Relaxed surfaces of MgTa2N3 (Immm)

Miller indices refer to the conventional cell with roughly a = 3.1 Å, b = 4.3 Å, c = 9.3 Å. A slab's termination, or an adsorbate's site, needn't be the most stable one. Unless it was free, the lattice is the bulk crystal's, which may come from another functional.

A (103) slab (4 Mg, 12 N and 8 Ta atoms), relaxed in r2SCAN:
24
Lattice="4.2968 0 0 -2.1484 6.5577 0 0 0 21.5392" pbc="T T F"
N 0 2.139 7.387
N 0 6.45 7.393
Mg 2.148 6.476 7.376
N 2.148 4.281 7.453
Ta 2.148 2.06 7.681
Ta 0 4.336 7.66
Ta 2.148 0.103 9.612
N 0 4.391 9.634
N 2.148 6.504 9.639
Ta 0 2.116 9.678
Mg 2.148 4.402 9.691
N 2.148 2.29 9.762
Mg 2.148 2.254 11.848
N 2.148 4.366 11.777
N 2.148 0.152 11.9
N 0 2.265 11.905
Ta 0 4.54 11.861
Ta 2.148 6.553 11.927
Ta 0 2.32 13.879
Ta 2.148 4.597 13.859
N 0 0.206 14.146
N 2.148 2.376 14.087
Mg 2.148 0.18 14.163
N 0 4.517 14.152

A (103) slab with H added as an adsorbate (1 H, 8 Mg, 24 N and 16 Ta atoms), relaxed in r2SCAN with the first 24 atoms held:
49
Lattice="2.1484 6.5577 0 -8.5936 0 0 0 0 21.5392" pbc="T T F"
N -4.297 2.139 6.137
N 0 2.139 6.137
Mg -6.445 6.476 6.126
N -4.297 6.45 6.143
Mg -2.148 6.476 6.126
N 0 6.45 6.143
N -6.445 4.281 6.203
N -2.148 4.281 6.203
Ta -6.445 2.06 6.431
Ta -2.148 2.06 6.431
Ta -4.297 4.336 6.41
Ta 0 4.336 6.41
Ta -6.445 0.103 8.362
Ta -2.148 0.103 8.362
Ta -4.297 2.116 8.428
Ta 0 2.116 8.428
Mg -6.445 4.402 8.441
N -4.297 4.391 8.384
Mg -2.148 4.402 8.441
N 0 4.391 8.384
N -6.445 6.504 8.389
N -2.148 6.504 8.389
N -6.445 2.29 8.512
N -2.148 2.29 8.512
Ta -8.499 0.056 10.618
Ta -4.39 0.078 10.623
N -2.151 0.069 10.626
Mg -2.149 2.225 10.589
N -0.005 2.246 10.612
Mg -6.449 2.313 10.603
N -4.294 2.31 10.631
N -6.45 4.448 10.584
N -2.147 4.425 10.584
Ta -4.325 4.609 10.58
N -6.441 0.212 10.706
Ta 0.02 4.47 10.737
Ta -4.327 2.248 12.62
Ta 0.005 2.413 12.63
Ta -2.041 4.492 12.638
N -4.274 4.442 12.693
N 0.006 0.093 12.77
N -6.41 2.333 12.822
Mg -6.471 0.113 12.944
N -4.306 0.122 12.86
Mg -2.129 0.194 12.887
N -2.195 2.353 12.857
Ta -6.581 4.499 12.865
N -0.017 4.602 13.007
H -6.411 4.468 14.675

A (103) slab with S added as an adsorbate (8 Mg, 24 N, 1 S and 16 Ta atoms), relaxed in r2SCAN with the first 24 atoms held:
49
Lattice="2.1484 6.5577 0 -8.5936 0 0 0 0 21.5392" pbc="T T F"
N -4.297 2.139 6.137
N 0 2.139 6.137
Mg -6.445 6.476 6.126
N -4.297 6.45 6.143
Mg -2.148 6.476 6.126
N 0 6.45 6.143
N -6.445 4.281 6.203
N -2.148 4.281 6.203
Ta -6.445 2.06 6.431
Ta -2.148 2.06 6.431
Ta -4.297 4.336 6.41
Ta 0 4.336 6.41
Ta -6.445 0.103 8.362
Ta -2.148 0.103 8.362
Ta -4.297 2.116 8.428
Ta 0 2.116 8.428
Mg -6.445 4.402 8.441
N -4.297 4.391 8.384
Mg -2.148 4.402 8.441
N 0 4.391 8.384
N -6.445 6.504 8.389
N -2.148 6.504 8.389
N -6.445 2.29 8.512
N -2.148 2.29 8.512
N -2.135 4.341 10.528
N -2.142 0.095 10.65
Ta 0.001 0.224 10.55
Mg -2.12 2.227 10.634
Mg -6.475 2.271 10.637
N -4.307 2.257 10.627
N -6.449 4.5 10.62
Ta -4.217 4.527 10.644
Ta -0.065 4.463 10.589
N -6.468 0.141 10.658
N 0.006 2.314 10.661
Ta -2.169 6.548 10.684
Ta -4.27 2.335 12.611
Ta -6.387 4.512 12.632
Ta -2.217 4.566 12.636
N 0.001 4.47 12.735
N -0.011 0.133 12.797
N -6.42 2.406 12.84
N -2.178 2.356 12.819
Mg -2.139 0.149 12.924
N -4.296 0.184 12.86
N -4.316 4.561 12.933
Mg -6.468 0.221 12.96
Ta -0.039 2.324 13.197
S -0.016 2.295 15.387

A (103) slab (8 Mg, 24 N and 16 Ta atoms), relaxed in r2SCAN with the first 24 atoms held:
48
Lattice="2.1484 6.5577 0 -8.5936 0 0 0 0 21.5392" pbc="T T F"
N -4.297 2.139 6.137
N 0 2.139 6.137
Mg -6.445 6.476 6.126
N -4.297 6.45 6.143
Mg -2.148 6.476 6.126
N 0 6.45 6.143
N -6.445 4.281 6.203
N -2.148 4.281 6.203
Ta -6.445 2.06 6.431
Ta -2.148 2.06 6.431
Ta -4.297 4.336 6.41
Ta 0 4.336 6.41
Ta -6.445 0.103 8.362
Ta -2.148 0.103 8.362
Ta -4.297 2.116 8.428
Ta 0 2.116 8.428
Mg -6.445 4.402 8.441
N -4.297 4.391 8.384
Mg -2.148 4.402 8.441
N 0 4.391 8.384
N -6.445 6.504 8.389
N -2.148 6.504 8.389
N -6.445 2.29 8.512
N -2.148 2.29 8.512
N -2.152 4.396 10.538
N -6.445 0.119 10.608
Ta -0.063 0.063 10.646
Mg -6.447 2.25 10.588
N -4.302 2.256 10.63
Mg -2.145 2.3 10.596
N 0.007 2.32 10.644
N -6.445 4.417 10.551
Ta -0.006 4.632 10.567
Ta -4.224 0.026 10.669
N -2.145 0.225 10.701
Ta -4.293 4.513 10.689
Ta -0.009 2.294 12.626
Ta -4.296 2.413 12.612
Ta -6.352 4.563 12.613
Ta -2.23 4.583 12.617
N -6.477 2.394 12.844
N 0.004 4.474 12.779
Mg -6.421 0.216 12.882
N -4.284 0.209 12.869
Mg -2.163 0.176 12.934
N -0.001 0.185 12.873
N -2.105 2.398 12.85
N -4.287 4.606 12.988

A (103) slab with H added as an adsorbate (1 H, 8 Mg, 24 N and 16 Ta atoms), relaxed in r2SCAN with the first 24 atoms held:
49
Lattice="2.1484 6.5577 0 -8.5936 0 0 0 0 21.5392" pbc="T T F"
N -4.297 2.139 6.137
N 0 2.139 6.137
Mg -6.445 6.476 6.126
N -4.297 6.45 6.143
Mg -2.148 6.476 6.126
N 0 6.45 6.143
N -6.445 4.281 6.203
N -2.148 4.281 6.203
Ta -6.445 2.06 6.431
Ta -2.148 2.06 6.431
Ta -4.297 4.336 6.41
Ta 0 4.336 6.41
Ta -6.445 0.103 8.362
Ta -2.148 0.103 8.362
Ta -4.297 2.116 8.428
Ta 0 2.116 8.428
Mg -6.445 4.402 8.441
N -4.297 4.391 8.384
Mg -2.148 4.402 8.441
N 0 4.391 8.384
N -6.445 6.504 8.389
N -2.148 6.504 8.389
N -6.445 2.29 8.512
N -2.148 2.29 8.512
N -6.444 0.08 10.618
Ta -4.195 0.064 10.624
Ta -0.079 0.118 10.631
Mg -6.477 2.23 10.604
N -4.303 2.252 10.6
Mg -2.116 2.288 10.611
N 0.006 2.324 10.601
N -6.442 4.438 10.58
N -2.157 4.426 10.595
Ta 0 4.576 10.598
N -2.137 0.201 10.701
Ta -4.303 4.487 10.719
Ta -4.311 2.406 12.604
Ta -6.36 4.519 12.636
Ta -2.257 4.482 12.653
N -0.001 4.48 12.723
N -4.291 0.119 12.798
Ta -0.001 2.232 12.82
N -6.459 2.35 12.814
N -2.133 2.356 12.84
N -0.004 0.118 12.878
Mg -6.418 0.189 12.894
Mg -2.175 0.137 12.96
N -4.299 4.586 12.989
H 0.026 2.351 14.634
